Relaxed structures: Fdd2 PtF4(010) on Fm-3m BaS(100)

5 cells of PtF4(010) on 6 of BaS(100), with [100] along [011]; the film is strained by −2.1% and −2.2% in the plane and +2.7% along its normal. The learned potential PET-MAD placed the film on the substrate, for up to three pairs of terminations. DFT then relaxed up to 6 Å on each side of the interface, with the rest of the substrate held and the rest of the film rigid, and the same atoms of each slab alone.

The strained slab of Fdd2 PtF4(010) alone (160 F and 40 Pt atoms), relaxed in r2SCAN+rVV10:
200
Lattice="-9.034 0 0 -4.517 -13.551 0 0 0 33.6" pbc="T T F"
F -7.1 -11.96 7.008
F -11.584 -9.256 6.993
F -7.114 -6.539 7.006
F -2.578 -3.835 6.989
F -7.101 -1.119 6.998
F -11.742 -11.946 7.469
F -7.247 -9.231 7.471
F -2.721 -6.529 7.463
F -7.244 -3.812 7.469
F -2.718 -1.106 7.466
F -9.322 -13.065 8.123
F -4.788 -10.336 8.098
F -9.328 -7.639 8.125
F -4.801 -4.92 8.099
F -9.324 -2.203 8.117
Pt -7.484 -13.092 8.439
Pt -11.988 -10.374 8.431
Pt -7.49 -7.666 8.444
Pt -2.967 -4.957 8.427
Pt -7.486 -2.243 8.437
F -5.434 -13.039 8.8
F -9.946 -10.336 8.804
F -5.436 -7.622 8.803
F -9.957 -4.916 8.805
F -5.442 -2.206 8.799
F -7.568 -11.425 9.621
F -3.046 -8.7 9.605
F -7.567 -5.997 9.611
F -3.052 -3.3 9.616
F -7.563 -0.569 9.608
F -12.394 -11.494 10.06
F -7.864 -8.804 10.066
F -3.357 -6.081 10.057
F -7.875 -3.372 10.062
F -3.352 -0.676 10.066
Pt -4.448 -13.097 10.491
Pt -8.965 -10.392 10.498
Pt -4.445 -7.68 10.493
Pt -8.969 -4.969 10.492
Pt -4.452 -2.264 10.493
F -9.991 -11.892 11.03
F -5.462 -9.184 11.03
F -9.986 -6.471 11.031
F -5.469 -3.771 11.025
F -0.949 -1.048 11.027
F -5.691 -11.804 11.393
F -10.208 -9.099 11.396
F -5.695 -6.391 11.397
F -10.213 -3.676 11.387
F -5.685 -0.968 11.393
F -12.423 -13.083 12.177
F -7.902 -13.085 12.245
F -12.42 -10.376 12.249
F -7.915 -10.375 12.182
F -3.385 -7.658 12.177
F -7.902 -4.952 12.175
F -3.387 -4.954 12.246
F -3.393 -2.241 12.178
F -7.907 -7.667 12.261
F -7.908 -2.242 12.252
Pt -6.78 -11.82 13.039
Pt -11.297 -9.11 13.039
Pt -6.78 -6.4 13.039
Pt -2.263 -3.69 13.039
Pt -6.78 -0.98 13.039
F -10.159 -13.077 13.888
F -5.741 -13.144 13.883
F -10.258 -10.434 13.883
F -5.642 -10.367 13.888
F -10.159 -7.657 13.888
F -5.741 -7.724 13.883
F -10.258 -5.014 13.883
F -5.642 -4.947 13.888
F -5.741 -2.304 13.883
F -1.125 -2.236 13.888
F -12.512 -11.781 14.662
F -7.895 -11.734 14.66
F -7.995 -9.07 14.662
F -3.378 -9.024 14.66
F -3.478 -6.36 14.662
F -7.895 -6.313 14.66
F -7.995 -3.65 14.662
F -3.378 -3.603 14.66
F -7.895 -0.893 14.66
F -3.478 -0.94 14.662
Pt -9.042 -13.177 15.509
Pt -4.525 -10.466 15.509
Pt -9.042 -7.756 15.509
Pt -4.525 -5.046 15.509
Pt -9.042 -2.336 15.509
F -10.192 -11.731 16.343
F -5.675 -9.021 16.343
F -10.192 -6.311 16.343
F -5.675 -3.601 16.343
F -1.158 -0.891 16.343
F -5.571 -11.757 16.373
F -10.088 -9.047 16.373
F -5.571 -6.337 16.373
F -10.088 -3.627 16.373
F -5.571 -0.916 16.373
F -12.336 -13.124 17.108
F -7.928 -13.082 17.131
F -12.445 -10.372 17.131
F -7.819 -10.414 17.108
F -7.928 -7.662 17.131
F -3.302 -7.703 17.108
F -7.819 -4.993 17.108
F -3.411 -4.952 17.131
F -3.302 -2.283 17.108
F -7.928 -2.241 17.131
Pt -11.297 -11.82 17.968
Pt -6.78 -9.11 17.968
Pt -2.263 -6.4 17.968
Pt -6.78 -3.69 17.968
Pt -2.263 -0.98 17.968
F -10.258 -13.144 18.812
F -5.642 -13.077 18.817
F -10.159 -10.367 18.817
F -5.741 -10.434 18.812
F -10.258 -7.724 18.812
F -5.642 -7.657 18.817
F -5.741 -5.014 18.812
F -10.159 -4.947 18.817
F -1.224 -2.304 18.812
F -5.642 -2.236 18.817
F -7.995 -11.781 19.591
F -12.412 -11.734 19.589
F -3.478 -9.07 19.591
F -7.895 -9.024 19.589
F -7.995 -6.36 19.591
F -3.378 -6.313 19.589
F -7.895 -3.603 19.589
F -3.478 -3.65 19.591
F -7.995 -0.94 19.591
F -3.378 -0.893 19.589
Pt -4.525 -13.177 20.438
Pt -9.042 -10.466 20.438
Pt -4.525 -7.756 20.438
Pt -9.042 -5.046 20.438
Pt -4.525 -2.336 20.438
F -10.134 -11.727 21.284
F -5.617 -9.017 21.284
F -10.134 -6.306 21.284
F -5.617 -3.596 21.284
F -1.1 -0.886 21.284
F -5.6 -11.751 21.432
F -10.117 -9.041 21.432
F -5.6 -6.33 21.432
F -10.117 -3.62 21.432
F -5.6 -0.91 21.432
F -12.381 -13.07 22.012
F -7.864 -10.36 22.012
F -3.347 -7.649 22.012
F -7.864 -4.939 22.012
F -3.347 -2.229 22.012
F -7.774 -13.178 22.498
F -12.291 -10.467 22.498
F -7.774 -7.757 22.498
F -3.257 -5.047 22.498
F -7.774 -2.337 22.498
Pt -6.753 -11.663 23.054
Pt -11.27 -8.953 23.054
Pt -6.753 -6.243 23.054
Pt -2.236 -3.533 23.054
Pt -6.753 -0.823 23.054
F -10.232 -12.739 23.597
F -5.715 -10.029 23.597
F -10.232 -7.319 23.597
F -5.715 -4.608 23.597
F -1.198 -1.898 23.597
F -5.722 -12.75 24.306
F -10.239 -10.04 24.306
F -5.722 -7.329 24.306
F -10.239 -4.619 24.306
F -5.722 -1.909 24.306
F -7.889 -11.204 24.542
F -3.372 -8.494 24.542
F -7.889 -5.784 24.542
F -3.372 -3.074 24.542
F -7.889 -0.364 24.542
Pt -9.661 -11.894 25.334
Pt -5.143 -9.184 25.334
Pt -9.661 -6.474 25.334
Pt -5.143 -3.764 25.334
Pt -0.626 -1.054 25.334
F -8.762 -13.48 25.804
F -4.245 -10.77 25.804
F -8.762 -8.059 25.804
F -4.245 -5.349 25.804
F -8.762 -2.639 25.804
F -11.22 -12.431 26.224
F -6.703 -9.721 26.224
F -11.22 -7.011 26.224
F -6.703 -4.301 26.224
F -2.186 -1.59 26.224
F -9.187 -10.931 26.832
F -4.67 -8.221 26.832
F -9.187 -5.511 26.832
F -4.67 -2.801 26.832
F -0.153 -0.09 26.832
